Relaxed structures: amorphous SiO2/HfO2 with an oxide layer of 50% Ta and 50% Zr

Each slab has the added oxide between SiO2 below and HfO2 above. Learned potentials melted, quenched and relaxed it. DFT then relaxed only its middle, for up to 12 steps.

A slab (Hf24O114Si24Ta4Zr4), relaxed in r2SCAN:
170
Lattice="10.5 0 0 0 10.5 0 0 0 29" pbc="T T F"
O 6.674 5.241 5.036
O 9.338 4.465 5.176
O 5.724 2.921 5.28
O 8.583 6.984 5.265
O 5.652 0.36 5.409
O 3.814 4.537 5.491
O 0.122 8.522 5.508
O 7.84 9.416 5.504
O 0.932 2.723 5.552
Si 5.435 4.437 5.735
Si 8.158 5.497 5.665
O 5.369 8.294 5.656
O 1.144 0.239 5.75
O 3.397 1.702 5.843
O 3.029 6.829 5.872
Si 9.041 8.372 5.922
Si 5.002 1.686 6.026
Si 0.051 3.935 6.13
Si 6.322 9.556 6.07
Si 1.845 1.586 6.253
O 1.177 5.092 6.353
O 2.973 9.179 6.397
Si 1.333 9.261 6.354
Si 2.759 5.348 6.454
Si 4.019 7.942 6.488
O 5.596 4.886 7.297
O 8.157 5.403 7.293
O 9.838 3.473 7.525
O 8.956 8.503 7.544
O 5.412 1.902 7.571
O 6.14 9.698 7.688
O 1.737 1.59 7.873
O 4.577 7.365 7.924
O 0.969 8.95 7.911
O 3.217 5.222 8.036
Si 8.679 4.283 8.343
Si 4.744 5.787 8.35
O 9.903 0.354 8.606
Si 9.995 9.21 8.556
O 7.448 3.324 8.802
Si 6.15 2.347 8.95
Si 0.806 1.115 9.087
Si 5.876 9.964 9.259
O 4.268 9.898 9.516
O 6.487 0.931 9.637
O 9.045 4.977 9.772
O 5.262 5.726 9.85
O 1.712 0.147 9.977
O 0.468 2.362 10.043
O 5.199 3.149 10.013
O 10.116 8.4 9.955
O 6.69 8.96 10.213
O 2.309 8.173 10.27
Si 2.927 9.668 10.395
Si 5.443 4.494 10.883
Si 0.843 7.762 10.861
O 0.836 6.185 11.142
Si 8.535 4.511 11.248
O 8.956 2.972 11.489
O 6.934 4.599 11.532
Si 0.006 2.527 11.566
Si 7.093 8.94 11.801
O 3.177 10.003 11.936
O 4.459 4.633 12.127
O 8.461 9.748 12.126
O 7.309 7.374 12.151
O 0.934 3.537 12.441
O 0.639 8.408 12.357
O 0.083 1.233 12.548
O 9.13 5.317 12.521
O 5.899 9.619 12.67
Zr 0.784 5.629 13.078
Hf 10.104 9.849 13.165
Hf 4.273 10.344 13.473
Si 4.199 5.204 13.634
O 2.721 5.825 13.64
Zr 7.583 6.217 13.715
O 3.105 1.719 13.827
O 5.431 6.204 14.117
Zr 1.146 2.288 14.327
O 5.356 1.45 14.424
O 10.216 6.706 14.477
O 1.077 0.11 14.566
O 4.355 3.967 14.66
O 0.453 4.236 14.806
O 7.429 7.773 14.773
O 4.071 8.97 14.833
O 9.21 9.795 15.009
Si 4.005 2.447 15.067
Zr 5.657 7.957 15.539
O 8.094 5.41 15.828
O 10.479 1.892 15.934
O 2.521 2.563 15.982
Hf 10.171 5.567 16.039
O 6.432 9.748 15.975
Ta 6.346 1.063 16.09
Ta 10.435 0.053 16.151
O 7.875 2.059 16.188
O 4.75 2.161 16.589
O 1.544 5.875 16.919
O 1.329 9.403 16.95
O 6.019 7.091 17.41
Hf 7.589 5.765 17.781
O 9.362 6.904 17.757
O 9.427 0.48 17.895
O 9.326 4.118 17.929
O 3.939 0.204 17.981
O 6.548 0.901 18.005
Hf 3.024 2.254 17.974
O 6.755 3.92 17.989
O 3.979 4.239 18.03
O 3.364 7.558 18.171
Hf 8.037 2.337 18.262
Ta 2.577 5.544 18.409
Ta 2.587 9.378 18.377
O 1.669 3.701 18.735
O 1.661 0.861 18.766
Hf 5.185 7.487 19.459
O 1.081 8.97 19.539
Hf 10.405 0.287 19.601
Hf 5.385 0.416 19.59
Hf 5.434 3.971 19.576
Hf 10.405 4.195 19.592
O 6.384 5.85 19.609
O 1.09 5.99 19.598
Hf 10.091 7.487 19.551
O 6.236 9.132 19.584
O 4.029 2.251 19.839
O 6.653 2.307 19.938
O 9.484 2.258 19.906
O 3.824 5.779 20.041
O 9.077 5.743 20.082
O 9.134 9.215 20.068
O 3.741 9.316 20.066
O 5.037 0.493 21.688
O 10.288 0.502 21.693
O 5.031 3.997 21.683
O 10.282 4.011 21.69
O 5.038 7.492 21.691
O 10.29 7.516 21.7
O 2.507 0.5 21.885
O 7.757 0.5 21.889
O 2.501 3.999 21.876
O 7.754 4.006 21.883
O 2.508 7.502 21.888
O 7.76 7.505 21.895
Hf 3.618 2.251 22.165
Hf 8.867 2.255 22.17
Hf 3.621 5.749 22.166
Hf 8.872 5.755 22.179
Hf 3.623 9.25 22.172
Hf 8.876 9.255 22.184
Hf 1.034 0.503 23.278
Hf 6.283 0.498 23.276
Hf 1.034 4.003 23.273
Hf 6.279 3.999 23.271
Hf 1.039 7.505 23.283
Hf 6.285 7.497 23.279
O 4.982 2.25 23.642
O 10.233 2.262 23.644
O 4.986 5.742 23.645
O 4.988 9.246 23.649
O 2.177 2.254 23.695
O 7.424 2.251 23.695
O 2.183 5.749 23.694
O 7.429 5.748 23.704
O 10.241 5.759 23.653
O 2.183 9.255 23.7
O 7.429 9.251 23.706
O 10.239 9.263 23.664

A slab (Hf24O114Si24Ta4Zr4), relaxed in r2SCAN:
170
Lattice="10.5 0 0 0 10.5 0 0 0 29" pbc="T T F"
O 9.456 5.36 5.057
O 6.75 5.894 5.078
O 4.896 7.964 5.052
O 4.37 0.25 5.353
O 1.628 4.806 5.439
O 0.571 7.324 5.353
O 4.18 5.397 5.511
O 2.514 9.02 5.454
Si 5.356 6.507 5.672
O 6.089 2.103 5.819
O 3.513 2.834 5.798
Si 0.357 5.767 5.792
Si 4.083 9.208 5.777
O 0.042 10.028 5.807
Si 8.049 5.33 5.883
Si 1.043 8.726 6.013
Si 3.06 4.377 6.112
Si 4.574 1.642 6.171
O 7.927 3.803 6.392
O 8.487 1.21 6.589
Si 7.349 2.369 6.8
Si 9.803 0.37 7.011
O 8.207 6.273 7.204
O 5.62 6.753 7.254
O 0.142 5.611 7.413
O 4.476 9.098 7.358
O 1.114 8.47 7.606
O 0.369 1.413 7.715
O 2.906 4.525 7.735
O 4.504 1.344 7.776
O 9.441 9.755 8.14
Si 4.758 7.742 8.192
O 6.78 2.412 8.336
Si 9.351 6.058 8.318
O 3.315 7.041 8.358
Si 0.017 8.71 8.763
Si 5.611 1.498 8.966
Si 3.168 5.529 9.002
O 9.658 7.403 9.13
Si 0.611 2.06 9.22
O 8.573 4.946 9.196
O 2.192 2.248 9.5
O 0.127 3.583 9.485
O 6.381 0.239 9.665
O 5.231 8.036 9.697
O 4.544 5.265 9.902
O 1.017 9.019 9.967
O 4.728 2.221 10.093
O 1.955 5.385 10.085
O 10.401 1.141 10.363
Si 3.262 1.8 10.618
O 3 0.208 10.711
Si 0.655 4.594 10.664
Si 8.478 4.995 10.804
O 7.043 5.729 11.044
O 9.977 5.663 11.101
Si 1.974 9.54 11.141
Si 4.78 8.254 11.244
Si 6.821 10.492 11.236
Si 5.464 5.418 11.255
O 8.452 10.263 11.418
O 3.163 8.459 11.547
O 8.55 3.696 11.732
Si 9.941 0.414 11.752
O 5.945 9.221 11.77
O 0.893 3.753 12.029
O 6.239 1.207 12.098
O 3.212 2.391 12.103
O 4.98 6.818 12.057
O 0.775 9.991 12.181
O 5.256 4.225 12.291
O 9.773 1.37 13.048
Zr 5.581 2.535 13.389
Zr 9.554 3.319 13.446
Hf 2.557 3.825 13.386
O 2.904 5.786 13.412
O 7.558 2.682 13.907
O 4.656 8.682 14.218
Ta 4.204 6.841 14.269
O 3.916 3.008 14.522
O 0.88 4.021 14.537
O 8.059 9.744 14.54
O 8.838 4.995 14.65
O 5.586 5.657 14.751
O 5.835 0.946 14.921
Hf 7.97 1.145 15.21
O 2.52 0.043 15.27
O 10.167 7.257 15.274
Ta 7.245 5.196 15.643
Zr 4.48 10.184 15.579
O 9.541 2.315 15.694
O 7.303 7.311 15.684
Ta 8.844 8.512 15.69
O 3.212 7.133 15.789
O 10.258 9.988 15.824
Zr 0.342 5.453 15.879
O 6.762 3.473 16.125
Si 1.28 10.241 16.249
O 7.656 0.764 17.207
O 4.777 8.909 17.232
O 1.682 9 17.243
O 9.716 4.812 17.269
O 1.249 0.959 17.406
O 1.391 3.595 17.383
O 1.509 6.314 17.432
O 4.527 0.995 17.452
O 7.372 5.687 17.487
O 8.293 8.675 17.519
O 4.59 3.577 17.642
Hf 10.084 2.552 17.67
O 4.675 6.474 17.72
Ta 3 7.521 17.804
Hf 6.341 2.46 17.933
Hf 6.477 7.578 17.868
Hf 2.965 2.494 18.02
O 8.23 3.01 18.228
Hf 8.287 10.2 19.015
Hf 1.076 5.077 19.106
Hf 4.724 10.237 19.087
Hf 8.382 4.835 19.152
Hf 4.708 4.993 19.155
O 3.05 8.99 19.217
O 6.463 9.129 19.204
Hf 1.125 10.114 19.162
O 9.946 1.099 19.27
O 9.993 9.138 19.332
O 6.37 3.908 19.412
O 2.928 1.111 19.537
O 6.344 1.129 19.531
O 10.19 3.698 19.468
O 2.895 3.897 19.453
O 2.892 6.46 19.492
O 9.915 6.248 19.579
O 6.438 6.489 19.585
O 1.185 0.012 21.2
O 4.695 0.012 21.201
O 8.186 0.01 21.204
O 1.185 5.262 21.2
O 4.692 5.263 21.202
O 8.186 5.259 21.204
O 1.185 2.535 21.393
O 4.688 2.537 21.395
O 8.184 2.535 21.4
O 1.187 7.787 21.392
O 4.689 7.787 21.396
O 8.188 7.786 21.398
Hf 2.937 1.423 21.684
Hf 6.436 1.419 21.689
Hf 9.935 1.42 21.687
Hf 2.938 6.673 21.684
Hf 6.438 6.67 21.688
Hf 9.936 6.671 21.686
Hf 1.186 4.007 22.782
Hf 4.687 4.006 22.784
Hf 8.186 4.006 22.787
Hf 1.189 9.256 22.782
Hf 4.691 9.256 22.785
Hf 8.189 9.255 22.787
O 2.938 0.049 23.152
O 6.437 0.047 23.163
O 9.937 0.048 23.159
O 2.935 2.859 23.208
O 6.434 2.856 23.214
O 9.937 2.858 23.211
O 2.936 5.299 23.154
O 6.436 5.297 23.161
O 9.935 5.298 23.158
O 2.938 8.109 23.209
O 6.438 8.105 23.213
O 9.94 8.108 23.21

A slab (Hf24O114Si24Ta4Zr4), relaxed in r2SCAN:
170
Lattice="10.5 0 0 0 10.5 0 0 0 29" pbc="T T F"
O 3.771 7.743 5.005
O 9.585 5.311 5.108
O 9.465 2.635 5.231
O 9.933 0.17 5.283
O 1.26 6.575 5.282
O 5.697 9.625 5.285
O 1.648 9.165 5.383
O 7.476 1.032 5.646
Si 2.315 7.725 5.701
O 9.752 8.157 5.661
Si 10.224 6.617 5.846
O 6.062 6.858 5.776
Si 5.131 8.196 5.792
Si 9.016 1.282 5.999
O 4.958 1.707 5.982
Si 9.757 3.975 6.037
Si 0.182 9.459 5.999
Si 6.038 0.501 6.108
O 5.662 4.224 6.35
O 0.708 3.971 6.754
Si 4.71 3.021 6.92
O 3.136 3.356 6.948
Si 5.891 5.716 6.95
O 8.655 4.036 7.225
O 2.402 7.455 7.311
O 9.818 6.382 7.418
O 4.741 8.423 7.363
O 9.345 1.273 7.62
O 0.458 9.829 7.575
O 6.136 0.165 7.668
Si 1.774 3.389 7.819
O 4.539 5.926 7.842
O 7.151 5.95 7.939
Si 8.667 5.42 8.059
Si 3.788 7.325 8.118
O 1.317 1.88 8.25
Si 0.189 0.711 8.408
O 5.104 2.772 8.464
Si 5.798 0.01 9.231
O 1.972 4.228 9.175
O 9.096 5.088 9.557
O 3.782 7.641 9.697
O 4.202 10.25 9.664
O 10.32 0.38 9.919
O 6.223 9.055 9.884
O 6.256 1.314 10.13
Si 5.251 2.608 10.056
Si 4.646 8.834 10.389
O 3.788 2.28 10.685
Si 1.972 4.606 10.749
O 5.754 3.946 10.836
O 0.848 5.744 10.915
Si 9.708 5.66 10.928
O 9.104 7.173 11.035
O 3.413 5.121 11.223
Si 0.284 0.201 11.45
O 1.823 0.654 11.564
O 1.616 3.261 11.711
Si 2.715 1.964 11.846
Si 4.877 4.861 11.892
O 0.155 9.159 11.917
O 9.405 4.55 12.048
O 4.551 8.722 11.989
Si 9.249 8.345 12.142
O 5.528 6.313 12.211
O 8.143 9.528 12.242
O 9.842 1.168 12.385
Si 4.934 7.569 13.076
O 3.408 1.791 13.266
Zr 10.16 3.171 13.296
O 4.746 4.089 13.295
Ta 7.977 0.62 13.435
O 6.203 1.23 13.437
O 9.328 7.465 13.508
O 3.527 7.103 13.758
O 8.621 2.254 14.194
O 1.239 5.64 14.212
O 5.951 8.124 14.194
Zr 4.941 2.461 14.383
O 1.105 2.714 14.596
O 9.436 4.583 14.671
Si 2.407 6.629 14.794
O 8.036 10.127 14.92
Ta 10.099 6.522 14.976
O 1.26 7.797 15.126
O 6.462 3.618 15.392
O 7.733 6.278 15.412
Zr 7.208 8.359 15.733
O 2.381 10.193 15.848
Ta 7.946 4.524 15.91
O 9.44 8.172 16.03
Hf 1.617 1.733 16.127
O 3.763 1.749 16.06
O 3.033 6.226 16.218
O 10.406 0.63 16.3
O 5.877 10.284 16.44
Zr 0.646 9.236 16.504
O 10.122 5.724 16.724
Ta 4.09 10.385 16.889
O 6.119 7.585 17.174
O 7.81 4.804 17.808
O 0.976 2.569 17.879
O 3.809 8.701 17.867
O 5.594 2.787 18.009
O 8.339 2.263 18.132
O 1.16 7.823 18.056
O 8.327 10.209 18.081
Hf 3.084 6.666 18.165
O 1.224 10.356 18.223
Hf 6.622 1.064 18.381
Hf 9.962 0.982 18.456
O 8.428 7.333 18.537
O 4.487 0.565 18.558
Hf 10.237 6.352 18.62
O 4.621 5.492 18.685
Hf 6.593 6.34 18.656
O 1.699 5.356 18.848
Hf 4.973 3.628 19.626
Hf 1.231 3.558 19.656
Hf 8.23 3.597 19.694
O 9.89 4.753 19.742
Hf 8.239 8.955 19.751
Hf 1.302 9.097 19.841
O 6.474 10.082 19.8
Hf 4.508 9.295 19.877
O 3.08 2.908 20.043
O 9.964 10.113 20.008
O 10.078 2.271 20.143
O 6.664 4.804 20.077
O 3.079 7.618 20.101
O 6.608 2.209 20.207
O 6.447 7.61 20.192
O 10.219 7.601 20.267
O 2.901 10.195 20.383
O 1.294 3.475 21.86
O 4.8 3.474 21.854
O 8.299 3.476 21.857
O 1.3 8.726 21.87
O 4.801 8.727 21.87
O 8.303 8.729 21.872
O 1.299 0.948 22.058
O 4.799 0.947 22.057
O 8.299 0.948 22.065
O 1.301 6.2 22.058
O 4.801 6.2 22.053
O 8.3 6.203 22.059
Hf 3.049 2.064 22.34
Hf 6.549 2.063 22.342
Hf 10.048 2.066 22.346
Hf 3.051 7.317 22.351
Hf 6.55 7.318 22.35
Hf 10.051 7.318 22.352
Hf 1.299 4.729 23.444
Hf 4.799 4.727 23.439
Hf 8.298 4.727 23.442
Hf 1.299 9.982 23.453
Hf 4.799 9.982 23.454
Hf 8.299 9.98 23.457
O 3.05 3.436 23.81
O 6.548 3.433 23.811
O 10.046 3.435 23.817
O 3.049 8.688 23.824
O 6.551 8.685 23.826
O 10.052 8.688 23.828
O 3.049 0.631 23.875
O 6.546 0.629 23.878
O 10.05 0.631 23.879
O 3.051 5.876 23.872
O 6.547 5.875 23.872
O 10.049 5.876 23.872

A slab (Hf24O114Si24Ta4Zr4), relaxed in r2SCAN:
170
Lattice="10.5 0 0 0 10.5 0 0 0 30" pbc="T T F"
O 0.125 0.099 5.441
O 0.422 7.996 5.499
O 2.744 9.601 5.648
O 8.546 9.056 5.745
O 8.246 1.367 5.866
Si 1.164 9.407 5.907
O 7.656 3.997 6.05
O 8.871 6.288 6.008
Si 9.131 0.048 6.148
Si 9.46 7.758 6.229
O 4.395 0.877 6.598
O 6.388 6.367 6.585
O 4.925 8.612 6.663
Si 7.702 5.45 6.784
Si 3.871 9.848 6.833
Si 7.792 2.586 6.855
O 3.899 6.18 7.306
Si 5.206 7.167 7.346
O 3.931 3.467 7.409
O 6.352 2.299 7.509
O 1.158 9.436 7.519
Si 4.771 2.083 7.641
O 9.299 10.493 7.778
O 9.624 7.905 7.864
O 8.867 2.793 8.067
Si 3.706 4.853 8.241
Si 10.282 9.322 8.325
O 7.91 5.144 8.39
O 3.472 9.816 8.421
O 2.251 5.004 8.94
O 5.641 7.363 8.911
O 4.45 1.598 9.154
Si 8.786 3.986 9.177
O 10.179 4.728 9.432
O 4.821 4.922 9.421
Si 4.145 0.146 9.731
O 0.015 9.129 9.894
Si 1.135 4.693 10.087
Si 5.24 6.332 10.127
O 5.616 10.191 10.296
O 8.125 3.373 10.459
O 8.162 9.885 10.748
O 1.155 3.206 10.822
O 1.281 6.025 11.042
O 3.928 6.868 10.978
O 3.234 0.473 11.051
O 6.488 6.011 11.099
Si 9.733 9.761 11.149
O 10.435 0.721 11.186
Si 6.808 10.484 11.37
Si 0.521 2.076 11.834
O 7.188 1.498 11.889
Si 2.668 6.297 11.86
Si 8.142 2.812 11.961
O 2.951 4.769 12.296
Si 3.249 1.167 12.55
O 9.664 2.655 12.536
O 9.783 8.828 12.473
Si 6.733 5.41 12.593
O 6.346 9.706 12.719
O 7.562 4.035 12.809
O 1.704 1.599 12.851
O 4.123 2.529 12.859
O 5.314 4.974 13.182
O 2.415 7.258 13.157
Si 3.976 4.092 13.339
O 7.59 6.558 13.344
O 3.882 0.005 13.509
Zr 9.215 7.499 13.861
Si 5.398 10.078 13.977
O 0.186 6.204 14.414
O 6.013 0.883 14.743
O 3.406 4.427 14.828
Ta 1.72 7.533 14.933
O 5.473 8.832 14.989
O 0.481 8.881 15.005
O 5.375 6.024 15.666
O 10.349 3.143 15.786
O 8.844 7.916 15.768
O 3.127 8.28 15.847
O 8.308 5.317 15.938
O 4.641 2.746 16.345
Zr 10.32 5.011 16.252
O 8.675 10.495 16.343
Si 6.82 5.701 16.399
Ta 6.055 1.571 16.486
O 7.67 2.426 16.455
Ta 4.08 4.61 16.681
O 1.124 6.762 16.711
Zr 4.963 8.15 16.759
Ta 9.822 9.147 16.792
O 0.617 0.185 16.914
Zr 9.604 1.745 16.934
O 2.203 4.285 16.976
O 6.831 7.153 17.187
O 5.878 10.286 17.297
O 6.193 4.552 17.382
O 3.809 6.498 17.688
O 10.476 4.675 18.244
O 0.495 8.744 18.43
O 0.451 1.97 18.591
O 4.065 3.957 18.635
Hf 1.974 7.158 18.575
O 8.502 8.9 18.597
O 3.065 9.01 18.604
O 8.508 1.452 18.739
O 2.971 1.64 18.687
O 6.01 1.958 18.709
Hf 1.645 0.144 18.756
Hf 1.845 3.52 18.832
O 8.213 5.377 18.949
Hf 6.956 0.052 19.137
Hf 7.204 7.12 19.178
O 5.796 8.577 19.182
Hf 6.738 3.893 19.306
O 2.109 5.41 19.52
O 5.846 5.821 19.791
O 0.303 7.026 20.139
Hf 4.346 1.921 20.216
Hf 9.835 5.205 20.188
O 0.321 0.052 20.311
Hf 9.689 1.839 20.336
Hf 4.011 5.195 20.317
Hf 9.748 8.789 20.298
Hf 4.195 9.042 20.345
O 5.489 0.201 20.492
O 0.345 3.519 20.536
O 2.946 0.091 20.738
O 8.272 3.469 20.678
O 3.32 7.203 20.661
O 2.931 3.396 20.798
O 5.478 3.531 20.776
O 8.319 7.26 20.82
O 8.255 10.45 20.787
O 4.184 1.806 22.419
O 9.436 1.808 22.431
O 4.184 5.313 22.424
O 9.435 5.31 22.432
O 4.183 8.806 22.422
O 9.436 8.805 22.431
O 1.657 1.806 22.617
O 6.908 1.807 22.621
O 1.654 5.31 22.612
O 6.909 5.308 22.622
O 1.654 8.804 22.618
O 6.908 8.808 22.624
Hf 2.772 0.055 22.901
Hf 8.024 0.058 22.913
Hf 2.773 3.559 22.899
Hf 8.026 3.557 22.912
Hf 2.774 7.058 22.904
Hf 8.026 7.059 22.915
Hf 0.191 1.806 24.012
Hf 5.434 1.806 24.006
Hf 0.192 5.307 24.013
Hf 5.438 5.308 24.009
Hf 0.189 8.805 24.016
Hf 5.433 8.807 24.01
O 1.339 0.054 24.434
O 4.141 0.059 24.374
O 6.583 0.058 24.437
O 9.397 0.059 24.385
O 1.338 3.56 24.429
O 4.141 3.558 24.373
O 6.582 3.557 24.433
O 9.396 3.557 24.386
O 1.338 7.052 24.436
O 4.14 7.066 24.383
O 6.582 7.056 24.437
O 9.393 7.063 24.392

A slab (Hf24O114Si24Ta4Zr4), relaxed in r2SCAN:
170
Lattice="10.5 0 0 0 10.5 0 0 0 29" pbc="T T F"
O 7.008 1.477 5.076
O 7.602 4.289 5.109
O 7.91 9.407 5.162
O 3.692 1.853 5.276
O 8.846 6.849 5.335
O 3.615 4.779 5.377
O 2.352 7.379 5.452
O 5.194 10.15 5.48
O 0.074 8.82 5.685
Si 6.789 10.482 5.721
Si 7.038 2.917 5.846
O 2.514 9.981 5.778
Si 9.007 8.393 5.887
Si 3.836 0.393 6.03
Si 3.943 3.288 6.031
Si 7.943 5.652 5.981
Si 2.973 6.073 6.199
Si 1.629 8.667 6.173
O 6.534 6.389 6.294
O 5.534 3.272 6.387
O 8.116 2.613 7.012
O 1.665 5.462 6.95
O 4.109 6.675 7.205
O 2.869 3.189 7.261
O 8.678 5.124 7.346
O 6.96 10.434 7.341
O 8.649 8.45 7.486
O 3.984 0.674 7.636
O 0.127 3.354 7.564
Si 5.672 6.67 7.625
Si 1.584 4.051 7.729
O 1.655 8.47 7.799
Si 9.042 3.619 7.86
O 6.181 8.06 8.321
Si 7.398 9.168 8.261
O 5.913 5.393 8.593
Si 3.742 0.539 9.195
O 8.28 3.728 9.299
O 1.731 4.361 9.307
Si 1.385 9.17 9.268
O 2.224 0.049 9.374
O 10.355 9.629 9.492
Si 7.157 4.946 9.626
O 7.78 9.571 9.748
O 8.115 6.244 9.934
O 4.216 1.873 10.054
O 4.753 10.084 10.105
O 1.766 8.206 10.538
Si 9.162 9.501 10.575
Si 1.439 4.868 10.788
O 0.134 5.82 10.844
O 6.436 4.421 10.957
Si 5.066 0.882 11.083
Si 9.155 6.465 11.179
O 6.618 1.125 11.375
O 2.83 5.529 11.363
O 9.312 8.09 11.359
O 9.11 0.282 11.575
O 1.298 3.595 11.76
Si 7.979 1.244 12.249
Si 1.926 8.336 12.16
O 4.263 0.838 12.49
O 8.345 2.786 12.507
O 8.503 5.769 12.472
O 3.46 7.766 12.483
O 1.628 9.883 12.539
Si 3.588 6.128 12.622
Zr 7.077 4.344 12.82
O 5.162 5.855 13.005
O 1.038 7.489 13.23
O 0.692 1.731 13.283
Si 1.34 3.191 13.301
O 5.745 2.841 13.607
Si 1.111 0.275 13.784
O 7.759 0.59 13.758
O 2.858 3.082 14.011
Ta 4.41 1.741 14.153
O 0.534 4.238 14.219
O 2.999 5.789 14.17
O 10.299 10.231 14.558
O 2.404 0.467 14.771
O 7.738 4.619 14.85
Hf 4.981 6.884 14.808
O 6.749 7.622 14.827
O 4.92 0.216 15.14
Hf 1.469 7.082 15.162
Ta 8.71 0.505 15.355
O 3.438 8.085 15.361
Zr 9.441 4.119 15.459
O 9.624 2.098 15.889
O 9.93 6.205 15.879
O 4.56 2.686 16.049
Hf 3.049 4.173 15.974
Zr 8.217 7.442 16.111
O 4.944 5.52 16.163
Zr 3.372 9.941 16.185
O 8.37 9.417 16.256
O 7.133 1.375 16.406
O 1.1 8.549 16.407
O 1.815 5.686 16.59
O 1.646 2.986 16.71
Ta 5.851 2.054 17.477
O 7.034 6.794 17.559
O 2.143 0.026 17.67
O 9.363 4.076 17.653
O 4.635 0.594 17.816
O 6.453 3.95 17.934
O 3.864 4.302 17.938
Hf 0.193 5.864 18.027
O 4.419 7.362 18.005
O 9.447 7.631 17.977
O 9.904 0.476 18.095
Hf 0.327 2.407 18.093
Ta 5.345 5.702 18.208
Hf 0.547 9.187 18.315
O 1.394 7.194 18.836
O 1.083 4.333 18.98
O 7.049 1.886 19.084
O 7.201 9.289 19.223
Hf 3.245 0.463 19.42
O 1.796 1.983 19.416
Hf 8.058 3.986 19.378
Hf 8.362 0.349 19.492
Hf 8.019 7.503 19.452
Hf 2.888 3.756 19.58
Hf 3.188 7.703 19.569
O 6.739 5.733 19.7
O 9.364 5.694 19.79
O 1.894 9.379 19.788
O 4.284 2.265 19.94
O 9.458 2.418 19.863
O 4.086 5.72 19.928
O 9.632 9.183 19.992
O 4.37 9.294 20.004
O 3.111 0.507 21.6
O 8.36 0.49 21.599
O 3.111 4.001 21.593
O 8.361 3.991 21.594
O 3.11 7.51 21.597
O 8.361 7.494 21.597
O 0.39 0.501 21.795
O 5.64 0.499 21.793
O 0.39 3.998 21.795
O 5.64 3.998 21.789
O 0.388 7.503 21.797
O 5.64 7.502 21.791
Hf 4.525 2.249 22.078
Hf 9.776 2.248 22.081
Hf 9.778 5.747 22.08
Hf 4.528 5.75 22.075
Hf 4.523 9.251 22.082
Hf 9.774 9.25 22.084
Hf 1.86 0.503 23.187
Hf 7.109 0.493 23.184
Hf 1.865 4.001 23.181
Hf 7.113 3.993 23.179
Hf 1.863 7.504 23.183
Hf 7.111 7.494 23.182
O 3.161 5.753 23.547
O 5.964 2.247 23.606
O 8.405 2.242 23.552
O 0.715 2.253 23.611
O 3.158 2.256 23.555
O 5.967 5.747 23.603
O 8.41 5.738 23.552
O 0.72 5.753 23.606
O 5.963 9.246 23.61
O 8.405 9.239 23.558
O 0.713 9.255 23.613
O 3.156 9.255 23.557
